Relaxed crystal structures

Li4LaBi3 (P4/mmm), relaxed in PBE:
{"group": "P4/mmm", "cell": {"a": 4.679, "c": 9.255}, "sites": [["Bi", "1a", 0, 0, 0], ["Bi", "2h", 0.5, 0.5, 0.3401], ["Li", "4i", 0, 0.5, 0.1628], ["La", "1b", 0, 0, 0.5]]}

Li4BaBi2Te (P4/mmm), relaxed in r2SCAN+rVV10:
{"group": "P4/mmm", "cell": {"a": 4.832, "c": 9.082}, "sites": [["Te", "1a", 0, 0, 0], ["Bi", "2h", 0.5, 0.5, 0.335], ["Li", "4i", 0, 0.5, 0.1721], ["Ba", "1b", 0, 0, 0.5]]}

Na4BaBi2Te (P4/mmm), relaxed in r2SCAN+rVV10:
{"group": "P4/mmm", "cell": {"a": 5.067, "c": 10.396}, "sites": [["Te", "1a", 0, 0, 0], ["Bi", "2h", 0.5, 0.5, 0.3568], ["Na", "4i", 0, 0.5, 0.1769], ["Ba", "1b", 0, 0, 0.5]]}

KLi4Bi2I (P4/mmm), relaxed in r2SCAN+rVV10:
{"group": "P4/mmm", "cell": {"a": 5.024, "c": 8.995}, "sites": [["I", "1a", 0, 0, 0], ["Bi", "2h", 0.5, 0.5, 0.3318], ["Li", "4i", 0, 0.5, 0.2061], ["K", "1b", 0, 0, 0.5]]}

Li4SrBi2Te (P4/mmm), relaxed in r2SCAN+rVV10:
{"group": "P4/mmm", "cell": {"a": 4.695, "c": 9.244}, "sites": [["Te", "1a", 0, 0, 0], ["Bi", "2h", 0.5, 0.5, 0.3386], ["Li", "4i", 0, 0.5, 0.1731], ["Sr", "1b", 0, 0, 0.5]]}

CsK4Bi2I (P4/mmm), relaxed in PBE:
{"group": "P4/mmm", "cell": {"a": 6.098, "c": 11.248}, "sites": [["I", "1a", 0, 0, 0], ["Bi", "2h", 0.5, 0.5, 0.3635], ["K", "4i", 0, 0.5, 0.2044], ["Cs", "1b", 0, 0, 0.5]]}
